Relaxed structures from a DFT study of interstitial C at the C core of the basal 30° Shockley partial in SiC (P63mc)

They can include metastable forms and reference structures, such as a clean host or a free molecule. Learned potentials proposed many of the starting structures, and made any amorphous part.

The defect in the dipole's cell (C449Si448, charge +1, net moment 1 μB), relaxed in r2SCAN:
897
Lattice="19.1785 -20.1684 -0.681 18.2296 20.1684 0.7312 0 0 12.3107" pbc="T T T"
C 10.13 -0.363 0.014
C 15.371 -0.324 0.023
C 19.047 -2.833 0.133
Si 15.476 -2.213 0.14
Si 20.816 -2.2 0.117
C 17.273 -17.956 0.21
Si 20.837 -17.333 0.224
C 15.551 -5.367 0.239
C 20.893 -5.354 0.234
Si 19.103 -4.728 0.211
C 13.715 -2.845 0.196
C 24.43 -2.801 0.18
Si 26.207 -2.137 0.197
C 15.556 -15.432 0.292
C 20.892 -15.443 0.272
Si 19.117 -14.809 0.273
C 19.144 -12.913 0.297
C 24.504 -12.925 0.34
Si 15.586 -12.285 0.322
Si 20.929 -12.29 0.304
C 15.591 -10.398 0.315
C 20.934 -10.399 0.31
Si 17.369 -9.77 0.298
Si 22.715 -9.764 0.336
C 12.029 -7.881 0.329
C 17.357 -7.875 0.273
C 22.705 -7.863 0.323
Si 15.577 -7.255 0.279
Si 20.917 -7.245 0.282
Si 13.772 -4.74 0.263
Si 24.471 -4.696 0.278
Si 10.197 -2.23 0.287
C 13.808 -12.9 0.359
C 10.258 -10.386 0.411
C 26.29 -10.402 0.407
Si 12.036 -9.768 0.359
Si 10.253 -7.27 0.38
Si 26.283 -7.21 0.404
C 10.245 -5.385 0.365
C 26.278 -5.299 0.365
Si 28.071 -9.762 0.475
C 28.066 -7.852 0.493
Si 8.472 -4.776 0.469
C 8.468 -2.896 0.515
C 31.671 -5.347 0.608
Si 29.892 -4.696 0.553
C 29.938 -2.799 0.611
C 3.212 -2.849 0.676
Si 4.985 -2.224 0.657
Si 31.751 -2.19 0.7
C 5.072 -0.33 0.78
C 31.88 -0.295 0.847
Si 3.32 0.311 0.806
Si 8.598 0.295 0.802
Si 30.142 0.346 0.916
Si 35.419 0.322 0.859
C 3.43 2.2 0.914
C 30.204 2.244 1.029
Si 7.043 2.811 1.014
Si 33.741 2.847 0.972
C 7.09 4.699 1.048
Si 5.304 5.344 1.002
C 8.838 2.16 1.106
Si 28.482 2.972 1.142
Si 32.02 5.377 1.07
Si 7.114 7.865 1.073
C 28.493 4.829 1.161
Si 10.715 5.331 1.191
Si 26.713 5.42 1.237
C 10.698 7.233 1.17
C 26.711 7.298 1.225
Si 12.48 7.868 1.234
Si 28.49 7.906 1.164
C 12.468 9.764 1.235
Si 24.925 10.395 1.215
C 24.924 12.278 1.203
C 25 2.252 1.313
C 12.512 4.706 1.288
C 23.185 4.752 1.318
Si 16.084 5.356 1.335
Si 21.407 5.371 1.34
C 16.055 7.25 1.296
C 21.385 7.263 1.309
Si 17.831 7.877 1.31
Si 23.155 7.892 1.281
C 17.817 9.765 1.298
C 23.149 9.772 1.261
Si 14.251 10.397 1.274
Si 19.595 10.396 1.294
C 14.252 12.295 1.292
C 19.598 12.289 1.302
Si 12.471 12.928 1.261
Si 17.823 12.914 1.315
Si 23.152 12.901 1.26
C 17.847 14.803 1.349
C 23.166 14.786 1.292
Si 16.075 15.439 1.35
Si 21.401 15.426 1.339
Si 25.074 0.352 1.434
C 14.359 2.2 1.419
C 19.71 2.215 1.421
Si 12.553 2.815 1.367
Si 17.926 2.839 1.419
Si 23.226 2.864 1.367
C 17.87 4.727 1.359
C 16.127 17.334 1.414
Si 17.915 17.963 1.435
C 18.053 -0.32 1.541
C 23.342 -0.298 1.518
Si 19.806 0.32 1.516
C 18 19.858 1.527
C 12.708 -0.343 1.603
Si 14.476 0.307 1.552
C 16.382 -2.842 1.684
C 21.728 -2.823 1.681
Si 12.832 -2.226 1.734
Si 18.145 -2.209 1.655
Si 23.5 -2.182 1.682
C 19.942 -17.962 1.75
Si 18.173 -17.33 1.758
C 18.222 -15.44 1.807
Si 16.45 -14.805 1.83
Si 21.796 -14.816 1.822
C 21.822 -12.918 1.844
Si 18.255 -12.29 1.839
C 18.26 -10.401 1.838
Si 20.04 -9.769 1.843
C 14.693 -7.877 1.828
C 20.028 -7.872 1.823
Si 18.246 -7.252 1.806
C 12.893 -5.375 1.823
C 18.22 -5.363 1.761
C 23.579 -5.336 1.819
Si 16.436 -4.736 1.76
Si 21.78 -4.719 1.767
C 27.205 -2.721 1.818
C 16.474 -12.911 1.854
Si 12.926 -12.273 1.906
Si 23.609 -12.295 1.874
C 12.927 -10.393 1.891
C 23.612 -10.399 1.885
Si 14.703 -9.769 1.856
Si 25.394 -9.76 1.934
C 9.363 -7.889 1.93
C 25.387 -7.849 1.933
Si 12.914 -7.264 1.855
Si 23.596 -7.231 1.867
Si 11.118 -4.755 1.881
Si 27.189 -4.653 1.91
C 11.073 -2.838 1.853
Si 9.365 -9.772 1.956
Si 7.584 -7.285 1.998
Si 28.964 -7.22 2.049
C 7.589 -5.409 2.014
C 28.973 -5.316 2.061
Si 5.826 -4.763 2.096
Si 7.628 -2.273 2.098
Si 29.05 -2.158 2.15
Si 32.577 -4.72 2.171
C 5.857 -2.87 2.168
C 32.629 -2.823 2.238
Si 2.345 -2.212 2.232
Si 34.426 -2.2 2.279
C 7.72 -0.379 2.255
C 2.443 -0.317 2.336
Si 0.677 0.317 2.346
Si 5.976 0.292 2.335
Si 27.635 0.551 2.349
C 34.518 -0.305 2.382
Si 32.76 0.331 2.413
C 29.273 -0.291 2.46
C 6.122 2.176 2.512
C 32.847 2.221 2.505
Si 4.344 2.823 2.477
C 4.398 4.712 2.524
Si 31.094 2.863 2.57
C 31.128 4.752 2.615
Si 8.007 5.314 2.612
C 8.012 7.222 2.62
C 27.621 2.37 2.705
Si 9.796 2.749 2.703
C 9.803 4.657 2.691
Si 29.373 5.419 2.691
C 29.379 7.298 2.695
Si 9.796 7.857 2.695
C 9.788 9.759 2.706
C 25.817 9.778 2.746
Si 25.854 2.917 2.822
C 25.83 4.791 2.794
Si 13.405 5.341 2.826
Si 24.057 5.395 2.841
C 13.38 7.239 2.787
C 24.046 7.28 2.816
Si 15.159 7.872 2.825
Si 20.495 7.882 2.846
Si 25.82 7.902 2.769
C 15.144 9.763 2.818
C 20.485 9.767 2.83
Si 11.57 10.399 2.765
Si 16.925 10.395 2.836
Si 22.26 10.396 2.804
C 11.568 12.304 2.786
C 16.929 12.291 2.849
C 22.263 12.285 2.802
Si 15.15 12.917 2.841
Si 20.49 12.91 2.839
C 11.63 2.149 2.895
C 22.359 2.229 2.925
Si 15.255 2.833 2.946
Si 20.582 2.847 2.946
C 15.199 4.72 2.877
C 20.531 4.735 2.89
Si 18.751 5.362 2.89
C 18.723 7.255 2.854
C 15.174 14.809 2.873
C 20.511 14.798 2.873
Si 18.743 15.434 2.896
C 26.053 -0.247 2.988
Si 22.447 0.334 3.037
C 17.048 2.209 2.968
C 18.793 17.329 2.96
C 15.422 -0.331 3.083
C 20.699 -0.312 3.076
Si 17.165 0.314 3.061
C 19.046 -2.834 3.211
Si 15.496 -2.22 3.212
Si 20.814 -2.199 3.196
Si 11.85 0.266 3.159
C 17.274 -17.957 3.286
Si 20.848 -17.339 3.305
C 15.561 -5.374 3.316
C 20.893 -5.355 3.312
Si 13.784 -4.758 3.338
Si 19.103 -4.729 3.289
C 13.741 -2.866 3.267
C 24.446 -2.788 3.257
Si 26.234 -2.117 3.28
C 15.557 -15.433 3.368
C 20.898 -15.449 3.351
Si 19.12 -14.812 3.352
C 13.809 -12.901 3.436
C 19.146 -12.916 3.375
C 24.506 -12.932 3.417
Si 15.588 -12.288 3.399
Si 20.93 -12.294 3.383
C 15.593 -10.402 3.391
C 20.934 -10.402 3.388
Si 12.038 -9.775 3.436
Si 17.37 -9.773 3.376
Si 22.715 -9.766 3.415
C 12.034 -7.891 3.407
C 17.361 -7.879 3.35
C 22.704 -7.865 3.402
Si 15.583 -7.261 3.356
Si 20.917 -7.246 3.361
C 10.252 -5.415 3.443
C 26.28 -5.299 3.441
Si 24.477 -4.69 3.355
C 10.257 -10.388 3.488
C 26.29 -10.407 3.485
Si 10.255 -7.292 3.454
Si 26.284 -7.21 3.481
Si 8.475 -4.82 3.543
Si 10.236 -2.343 3.466
Si 28.071 -9.765 3.552
C 28.066 -7.854 3.569
Si 29.891 -4.698 3.636
C 8.483 -2.95 3.593
C 31.67 -5.348 3.686
C 29.934 -2.801 3.701
Si 4.992 -2.233 3.733
C 3.216 -2.849 3.752
Si 31.745 -2.185 3.784
Si 8.606 0.257 3.763
C 10.272 -0.512 3.888
C 5.133 -0.34 3.885
C 31.859 -0.292 3.943
Si 3.355 0.304 3.894
Si 35.422 0.322 3.931
Si 30.101 0.354 4.011
C 3.449 2.192 3.999
Si 33.742 2.847 4.048
C 30.206 2.242 4.113
Si 7.054 2.789 4.092
C 7.094 4.681 4.128
Si 5.309 5.334 4.08
Si 32.021 5.376 4.147
C 8.831 2.109 4.168
Si 28.476 2.928 4.229
C 28.489 4.804 4.242
C 10.692 7.205 4.244
Si 7.115 7.857 4.152
Si 28.489 7.906 4.241
Si 10.702 5.288 4.26
Si 26.715 5.414 4.315
C 26.711 7.295 4.302
Si 12.475 7.857 4.31
C 12.464 9.756 4.312
C 23.149 9.771 4.336
Si 24.925 10.392 4.291
C 24.925 12.273 4.278
Si 12.47 12.926 4.339
Si 23.151 12.896 4.335
C 25 2.261 4.387
Si 12.55 2.8 4.427
Si 23.227 2.865 4.442
C 12.509 4.689 4.357
C 17.87 4.727 4.437
C 23.184 4.752 4.395
Si 16.085 5.354 4.413
Si 21.408 5.371 4.417
C 16.055 7.249 4.373
C 21.385 7.262 4.386
Si 17.831 7.877 4.388
Si 23.155 7.892 4.357
C 17.817 9.765 4.375
Si 14.248 10.393 4.352
Si 19.595 10.395 4.371
C 14.251 12.293 4.37
C 19.599 12.289 4.377
Si 17.823 12.914 4.391
C 17.847 14.803 4.424
C 23.165 14.779 4.365
Si 16.076 15.439 4.426
Si 21.401 15.424 4.415
Si 25.113 0.369 4.495
C 14.369 2.195 4.487
C 19.711 2.215 4.5
Si 17.927 2.838 4.497
C 16.129 17.334 4.489
Si 17.916 17.963 4.508
C 12.874 -0.367 4.64
C 18.053 -0.32 4.628
C 23.362 -0.289 4.58
Si 14.566 0.303 4.609
Si 19.806 0.32 4.599
C 18.003 19.857 4.595
Si 18.148 -2.208 4.736
C 19.941 -17.964 4.826
Si 18.172 -17.33 4.835
C 18.222 -5.364 4.839
Si 16.439 -4.739 4.839
Si 21.782 -4.717 4.844
C 16.386 -2.843 4.767
C 21.731 -2.821 4.757
Si 12.888 -2.259 4.81
Si 23.504 -2.174 4.755
C 18.222 -15.441 4.885
Si 16.45 -14.805 4.908
Si 21.804 -14.824 4.901
C 16.474 -12.911 4.932
C 21.826 -12.924 4.922
Si 18.255 -12.292 4.917
C 18.261 -10.403 4.916
Si 14.708 -9.777 4.934
Si 20.04 -9.77 4.921
C 14.704 -7.89 4.906
C 20.029 -7.874 4.901
Si 12.929 -7.288 4.934
Si 18.247 -7.254 4.884
Si 23.597 -7.232 4.943
C 12.923 -5.412 4.903
C 23.58 -5.336 4.893
C 11.152 -2.982 4.941
C 27.196 -2.731 4.899
Si 12.926 -12.275 4.984
Si 23.613 -12.301 4.953
C 12.929 -10.396 4.97
C 23.613 -10.402 4.963
Si 9.365 -9.778 5.035
Si 25.395 -9.762 5.011
C 9.363 -7.897 5.01
C 25.387 -7.849 5.01
Si 11.15 -4.845 4.967
Si 27.186 -4.657 4.988
Si 7.582 -7.299 5.077
Si 28.963 -7.223 5.126
C 7.583 -5.425 5.094
C 28.971 -5.32 5.139
Si 7.601 -2.356 5.143
Si 5.814 -4.786 5.175
Si 32.58 -4.721 5.247
C 5.835 -2.896 5.245
Si 29.021 -2.146 5.229
C 32.634 -2.826 5.313
Si 2.339 -2.215 5.306
C 7.812 -0.478 5.29
Si 34.429 -2.2 5.355
C 10.295 -0.438 5.436
C 2.429 -0.321 5.399
Si 0.669 0.316 5.416
C 29.162 -0.261 5.521
C 34.527 -0.305 5.454
Si 6.053 0.259 5.479
Si 32.773 0.332 5.481
C 6.169 2.147 5.614
C 32.851 2.222 5.582
Si 4.369 2.804 5.566
Si 31.098 2.865 5.644
C 4.411 4.697 5.605
C 31.13 4.754 5.692
Si 8.011 5.293 5.694
C 8.014 7.209 5.7
C 27.593 2.373 5.779
Si 9.803 2.68 5.809
C 9.799 4.612 5.777
Si 29.374 5.421 5.761
C 29.379 7.299 5.77
Si 9.795 7.849 5.767
Si 25.819 7.9 5.847
C 9.787 9.755 5.781
C 25.816 9.776 5.824
Si 11.569 10.396 5.841
Si 25.839 2.928 5.897
C 25.824 4.798 5.874
Si 13.403 5.335 5.898
Si 24.053 5.398 5.919
C 13.378 7.234 5.861
C 18.723 7.254 5.932
C 24.043 7.282 5.894
Si 15.158 7.87 5.901
Si 20.495 7.881 5.924
C 15.144 9.761 5.895
C 20.484 9.766 5.907
Si 16.925 10.395 5.913
Si 22.26 10.393 5.881
C 11.567 12.302 5.863
C 16.929 12.29 5.926
C 22.262 12.28 5.878
Si 15.15 12.916 5.918
Si 20.489 12.907 5.915
C 15.176 14.808 5.949
C 20.509 14.795 5.948
C 25.947 -0.284 6.044
C 11.653 2.136 5.967
C 17.047 2.208 6.047
C 22.363 2.229 6.003
Si 15.253 2.83 6.021
Si 20.584 2.847 6.024
C 15.197 4.717 5.954
C 20.531 4.735 5.968
Si 18.751 5.361 5.968
Si 18.741 15.433 5.972
C 18.789 17.327 6.035
C 9.079 -0.35 6.09
Si 11.935 0.263 6.082
Si 22.459 0.335 6.107
Si 27.59 0.554 6.143
C 15.42 -0.33 6.185
C 20.707 -0.311 6.154
Si 17.165 0.314 6.155
C 19.049 -2.833 6.291
C 24.43 -2.801 6.336
Si 15.504 -2.219 6.3
Si 20.817 -2.2 6.275
C 17.272 -17.957 6.363
Si 20.844 -17.337 6.381
C 15.556 -15.433 6.447
C 20.897 -15.448 6.429
Si 19.12 -14.811 6.429
C 17.362 -7.879 6.429
Si 15.584 -7.263 6.435
Si 20.918 -7.246 6.438
C 15.564 -5.375 6.396
C 20.894 -5.354 6.389
Si 13.789 -4.761 6.422
Si 19.104 -4.729 6.368
Si 24.471 -4.697 6.433
C 13.751 -2.866 6.36
Si 10.212 -2.46 6.446
Si 26.207 -2.137 6.352
C 13.807 -12.901 6.515
C 19.146 -12.915 6.453
C 24.511 -12.939 6.496
Si 15.587 -12.288 6.478
Si 20.931 -12.294 6.46
C 15.593 -10.403 6.472
C 20.934 -10.402 6.465
Si 12.038 -9.778 6.516
Si 17.371 -9.773 6.454
Si 22.716 -9.767 6.492
C 12.034 -7.895 6.486
C 22.705 -7.864 6.479
Si 10.253 -7.304 6.54
C 10.246 -5.43 6.528
C 26.278 -5.299 6.52
C 10.257 -10.39 6.568
C 26.29 -10.407 6.561
Si 28.071 -9.766 6.628
C 28.065 -7.854 6.647
Si 26.283 -7.211 6.559
Si 8.463 -4.843 6.628
Si 29.893 -4.696 6.708
C 8.455 -2.966 6.664
C 31.671 -5.348 6.762
C 3.199 -2.858 6.827
C 29.938 -2.8 6.766
Si 4.97 -2.248 6.814
Si 31.751 -2.19 6.854
C 5.06 -0.352 6.936
C 31.88 -0.295 7.002
Si 3.313 0.305 6.956
Si 35.417 0.321 7.008
Si 30.142 0.346 7.071
C 3.442 2.191 7.076
Si 33.741 2.847 7.126
C 30.204 2.244 7.184
Si 7.088 2.755 7.211
C 7.112 4.66 7.216
Si 5.32 5.323 7.161
Si 32.02 5.376 7.226
Si 7.117 7.856 7.228
Si 28.482 2.972 7.298
C 28.493 4.829 7.316
Si 10.708 5.3 7.333
C 10.694 7.212 7.316
Si 28.489 7.903 7.32
C 8.922 2.131 7.407
C 12.509 4.693 7.43
Si 26.712 5.419 7.392
C 26.71 7.297 7.381
Si 12.476 7.859 7.384
Si 23.155 7.891 7.436
C 12.465 9.757 7.389
C 23.148 9.771 7.415
Si 14.249 10.393 7.429
Si 19.595 10.395 7.448
Si 24.924 10.39 7.372
C 14.251 12.293 7.447
C 24.924 12.271 7.361
Si 12.471 12.926 7.416
Si 23.148 12.887 7.414
C 23.156 14.766 7.443
C 25 2.252 7.469
Si 12.556 2.806 7.511
Si 23.226 2.864 7.523
C 17.869 4.727 7.514
C 23.185 4.752 7.474
Si 16.083 5.354 7.49
Si 21.407 5.371 7.496
C 16.054 7.248 7.45
C 21.385 7.262 7.464
Si 17.83 7.876 7.465
C 17.817 9.765 7.453
C 19.599 12.288 7.455
Si 17.823 12.913 7.469
C 17.847 14.803 7.502
Si 16.075 15.438 7.503
Si 21.394 15.417 7.493
Si 25.074 0.352 7.59
C 14.36 2.194 7.563
C 19.709 2.216 7.577
Si 17.925 2.839 7.576
C 16.127 17.334 7.567
Si 17.914 17.962 7.586
C 12.713 -0.357 7.705
C 18.055 -0.32 7.71
C 23.342 -0.298 7.675
Si 14.489 0.302 7.682
Si 19.808 0.321 7.679
C 17.998 19.857 7.671
C 21.728 -2.823 7.838
Si 18.149 -2.208 7.817
Si 23.5 -2.182 7.838
Si 8.972 0.28 7.829
C 19.935 -17.962 7.902
Si 18.168 -17.329 7.911
C 18.222 -5.363 7.918
Si 16.439 -4.737 7.92
Si 21.781 -4.719 7.923
C 16.387 -2.842 7.851
Si 12.846 -2.242 7.877
C 18.22 -15.439 7.962
Si 16.449 -14.804 7.985
Si 21.799 -14.818 7.979
C 16.473 -12.911 8.01
C 21.825 -12.92 8
Si 18.255 -12.29 7.995
Si 23.614 -12.302 8.029
C 18.26 -10.401 7.995
C 23.613 -10.403 8.04
Si 14.705 -9.772 8.012
Si 20.04 -9.77 7.998
C 14.696 -7.881 7.984
C 20.029 -7.873 7.978
Si 12.919 -7.273 8.012
Si 18.247 -7.253 7.962
Si 23.597 -7.231 8.022
C 12.902 -5.387 7.98
C 23.579 -5.336 7.974
Si 11.126 -4.797 8.042
C 11.096 -2.89 7.993
C 27.205 -2.721 7.973
Si 12.925 -12.274 8.063
C 12.928 -10.394 8.05
Si 9.364 -9.777 8.116
Si 25.395 -9.761 8.087
C 9.36 -7.896 8.093
C 25.387 -7.849 8.087
Si 27.189 -4.653 8.065
Si 7.58 -7.293 8.163
Si 28.964 -7.221 8.202
C 7.578 -5.416 8.183
C 28.974 -5.316 8.216
Si 7.548 -2.345 8.238
Si 5.799 -4.795 8.255
Si 32.578 -4.72 8.325
C 5.8 -2.925 8.322
Si 29.05 -2.158 8.305
C 7.47 -0.523 8.345
C 32.629 -2.823 8.393
Si 2.333 -2.217 8.386
Si 34.427 -2.2 8.434
C 2.414 -0.321 8.476
C 34.519 -0.305 8.535
Si 0.66 0.316 8.493
Si 5.888 0.286 8.538
Si 27.635 0.551 8.504
C 29.274 -0.291 8.615
Si 32.761 0.331 8.568
Si 4.35 2.82 8.644
C 6.134 2.155 8.696
C 32.847 2.221 8.66
Si 31.094 2.863 8.726
C 4.405 4.707 8.683
C 31.128 4.753 8.771
Si 8.018 5.311 8.776
Si 29.372 5.419 8.847
C 8.014 7.221 8.777
Si 9.798 7.856 8.844
C 27.622 2.37 8.861
Si 9.861 2.808 8.938
C 9.822 4.691 8.874
C 25.83 4.791 8.95
C 13.378 7.239 8.938
C 29.378 7.298 8.852
Si 25.819 7.9 8.926
C 9.789 9.759 8.858
C 25.815 9.776 8.904
Si 11.571 10.399 8.918
C 11.568 12.304 8.941
Si 25.854 2.917 8.978
C 15.195 4.717 9.03
C 20.53 4.735 9.046
Si 13.403 5.341 8.977
Si 18.749 5.361 9.046
Si 24.057 5.395 8.997
C 18.722 7.255 9.01
C 24.045 7.28 8.972
Si 15.158 7.872 8.978
Si 20.494 7.881 9.002
C 15.144 9.763 8.973
C 20.484 9.766 8.985
Si 16.925 10.395 8.99
Si 22.259 10.394 8.961
C 16.929 12.291 9.004
C 22.262 12.281 8.961
Si 15.15 12.918 8.995
Si 20.489 12.907 8.995
C 15.175 14.809 9.027
C 20.507 14.793 9.029
C 26.054 -0.247 9.144
C 11.672 2.186 9.057
C 17.041 2.208 9.123
C 22.358 2.229 9.081
Si 15.249 2.83 9.1
Si 20.581 2.847 9.102
Si 18.74 15.432 9.051
C 18.785 17.326 9.114
C 10.093 -0.383 9.228
C 15.378 -0.326 9.249
C 20.699 -0.312 9.235
Si 11.825 0.299 9.221
Si 17.141 0.314 9.224
Si 22.447 0.335 9.195
C 17.271 -17.956 9.44
Si 19.103 -4.729 9.446
C 13.723 -2.849 9.428
C 19.046 -2.833 9.371
C 24.447 -2.788 9.412
Si 15.482 -2.215 9.372
Si 20.814 -2.199 9.354
Si 26.235 -2.117 9.436
Si 20.833 -17.331 9.457
C 15.556 -15.432 9.524
C 20.891 -15.443 9.505
Si 19.116 -14.808 9.506
C 19.144 -12.913 9.531
Si 20.929 -12.291 9.537
C 15.592 -10.399 9.549
C 20.934 -10.4 9.542
Si 17.369 -9.77 9.531
C 17.358 -7.876 9.507
Si 15.579 -7.256 9.513
Si 20.917 -7.245 9.516
C 15.554 -5.368 9.473
C 20.893 -5.354 9.468
Si 13.776 -4.745 9.499
Si 24.478 -4.69 9.511
Si 10.183 -2.262 9.517
C 13.808 -12.9 9.592
C 24.511 -12.934 9.574
Si 15.587 -12.286 9.555
C 10.257 -10.386 9.647
C 26.29 -10.402 9.638
Si 12.036 -9.77 9.593
Si 22.715 -9.766 9.568
C 12.029 -7.883 9.564
C 22.704 -7.864 9.556
Si 10.249 -7.279 9.615
Si 26.284 -7.21 9.635
C 10.239 -5.396 9.599
C 26.281 -5.299 9.595
Si 28.072 -9.763 9.705
C 28.066 -7.852 9.724
Si 8.463 -4.786 9.71
C 31.67 -5.348 9.841
Si 29.891 -4.697 9.791
C 8.45 -2.899 9.752
C 3.195 -2.857 9.91
C 29.934 -2.801 9.856
Si 4.962 -2.238 9.893
Si 31.746 -2.185 9.939
C 5.009 -0.344 10.031
Si 3.284 0.309 10.044
C 31.86 -0.291 10.098
Si 35.419 0.322 10.087
Si 30.102 0.354 10.166
C 3.423 2.199 10.151
Si 33.741 2.848 10.203
Si 5.319 5.329 10.238
C 30.207 2.242 10.269
Si 7.094 2.759 10.276
C 7.114 4.668 10.288
Si 32.021 5.377 10.303
Si 7.116 7.865 10.305
C 8.946 2.159 10.44
Si 28.476 2.928 10.385
C 28.489 4.804 10.398
Si 10.721 5.341 10.425
C 10.7 7.239 10.4
Si 28.489 7.907 10.398
C 24.923 12.275 10.442
C 25 2.261 10.543
C 12.515 4.712 10.517
Si 26.715 5.415 10.47
C 16.053 7.249 10.528
C 21.385 7.263 10.542
C 26.712 7.295 10.458
Si 12.482 7.87 10.465
Si 17.829 7.877 10.543
Si 23.155 7.892 10.513
C 12.469 9.764 10.467
C 17.817 9.765 10.531
C 23.148 9.772 10.494
Si 14.251 10.397 10.507
Si 19.595 10.395 10.527
Si 24.924 10.393 10.451
C 14.253 12.296 10.525
C 19.599 12.288 10.534
Si 12.471 12.927 10.493
Si 17.823 12.913 10.547
Si 23.148 12.893 10.499
C 23.157 14.772 10.533
C 14.364 2.203 10.649
Si 12.564 2.825 10.6
Si 23.227 2.865 10.598
C 17.867 4.726 10.592
C 23.184 4.753 10.551
Si 16.081 5.353 10.568
Si 21.407 5.371 10.573
C 17.847 14.803 10.581
Si 16.076 15.439 10.582
Si 21.393 15.419 10.574
C 16.127 17.334 10.645
C 23.363 -0.289 10.735
Si 9.171 0.279 10.701
Si 25.113 0.37 10.65
C 19.706 2.215 10.655
Si 17.921 2.837 10.654
Si 17.914 17.962 10.665
C 12.721 -0.328 10.803
C 18.036 -0.319 10.783
Si 14.476 0.309 10.769
Si 19.796 0.32 10.754
C 17.998 19.858 10.751
C 16.374 -2.838 10.924
C 21.732 -2.821 10.912
Si 18.139 -2.208 10.892
Si 23.505 -2.174 10.91
C 19.931 -17.96 10.981
Si 18.166 -17.328 10.99
C 18.218 -15.438 11.04
Si 18.244 -7.251 11.04
C 18.217 -5.361 10.995
C 23.58 -5.336 11.048
Si 16.432 -4.733 10.996
Si 21.783 -4.717 10.999
Si 12.826 -2.218 10.957
Si 16.448 -14.803 11.063
Si 21.795 -14.813 11.054
C 16.472 -12.909 11.088
C 21.822 -12.916 11.077
Si 12.926 -12.271 11.14
Si 18.254 -12.289 11.072
Si 23.61 -12.296 11.106
C 12.927 -10.39 11.126
C 18.259 -10.4 11.072
C 23.613 -10.399 11.116
Si 14.703 -9.768 11.089
Si 20.039 -9.768 11.076
C 14.693 -7.877 11.061
C 20.027 -7.872 11.056
Si 12.915 -7.262 11.089
Si 23.597 -7.231 11.098
C 12.896 -5.377 11.056
Si 11.121 -4.758 11.111
Si 27.187 -4.656 11.143
C 11.083 -2.867 11.056
C 27.197 -2.731 11.054
Si 9.365 -9.768 11.192
Si 25.395 -9.758 11.166
C 9.361 -7.884 11.169
C 25.388 -7.847 11.165
Si 7.583 -7.278 11.237
Si 28.964 -7.221 11.281
C 7.585 -5.399 11.256
C 28.971 -5.319 11.295
Si 5.82 -4.76 11.331
Si 7.596 -2.235 11.338
Si 32.58 -4.721 11.403
C 5.839 -2.867 11.399
Si 29.021 -2.146 11.384
C 32.634 -2.826 11.469
Si 2.334 -2.213 11.468
Si 34.43 -2.2 11.511
C 7.643 -0.348 11.517
C 2.408 -0.318 11.569
C 34.528 -0.305 11.613
Si 0.657 0.318 11.579
Si 5.942 0.304 11.554
Si 32.774 0.332 11.638
C 29.163 -0.261 11.676
C 32.851 2.223 11.738
Si 4.339 2.829 11.709
C 6.115 2.182 11.751
Si 31.098 2.865 11.8
C 4.397 4.716 11.757
C 31.13 4.754 11.847
Si 8.014 5.325 11.849
C 27.593 2.373 11.934
C 9.818 4.707 11.945
Si 29.374 5.422 11.916
C 8.013 7.231 11.853
C 29.379 7.3 11.926
Si 9.798 7.866 11.927
C 9.789 9.765 11.938
Si 9.837 2.824 11.984
C 25.824 4.798 12.029
C 13.379 7.244 12.02
C 24.044 7.283 12.05
Si 25.82 7.902 12.003
C 25.817 9.778 11.981
Si 11.572 10.401 11.997
Si 22.259 10.395 12.039
C 11.569 12.306 12.019
C 22.261 12.282 12.041
C 11.659 2.2 12.139
Si 25.839 2.928 12.053
C 15.196 4.72 12.112
C 20.531 4.735 12.123
Si 13.406 5.346 12.062
Si 18.75 5.361 12.123
Si 24.054 5.399 12.074
C 18.722 7.255 12.087
Si 15.159 7.873 12.058
Si 20.495 7.881 12.079
C 15.145 9.764 12.051
C 20.484 9.767 12.063
Si 16.926 10.396 12.069
C 16.93 12.292 12.082
Si 15.151 12.918 12.073
Si 20.488 12.908 12.074
C 15.176 14.809 12.106
C 20.508 14.795 12.109
Si 18.74 15.433 12.13
C 25.948 -0.284 12.2
C 17.041 2.209 12.204
C 22.362 2.229 12.157
Si 15.249 2.831 12.183
Si 20.582 2.847 12.178
C 18.785 17.327 12.195
C 20.706 -0.312 12.305
Si 11.823 0.311 12.335
Si 17.136 0.314 12.305
Si 22.458 0.335 12.261
Si 27.59 0.554 12.298
